Relaxed crystal structures

CrTh2N4 (I4/mmm), relaxed in PBEsol:
{"group": "I4/mmm", "cell": {"a": 3.726, "c": 12.617}, "sites": [["Th", "4e", 0, 0, 0.3581], ["Cr", "2a", 0, 0, 0], ["N", "4e", 0, 0, 0.1723], ["N", "4c", 0, 0.5, 0]]}

Fe2N (Pbcn), relaxed in PBEsol:
{"group": "Pbcn", "cell": {"a": 4.334, "b": 5.328, "c": 4.637}, "sites": [["Fe", "8d", 0.2512, 0.1199, 0.0835], ["N", "4c", 0, 0.3603, 0.25]]}

MnTh2N4 (I4/mmm), relaxed in PBEsol:
{"group": "I4/mmm", "cell": {"a": 3.756, "c": 12.426}, "sites": [["Th", "4e", 0, 0, 0.3605], ["Mn", "2a", 0, 0, 0], ["N", "4e", 0, 0, 0.1713], ["N", "4c", 0, 0.5, 0]]}

FeTh2N4 (I4/mmm), relaxed in PBEsol:
{"group": "I4/mmm", "cell": {"a": 3.739, "c": 12.421}, "sites": [["Th", "4e", 0, 0, 0.3607], ["Fe", "2a", 0, 0, 0], ["N", "4e", 0, 0, 0.1711], ["N", "4c", 0, 0.5, 0]]}
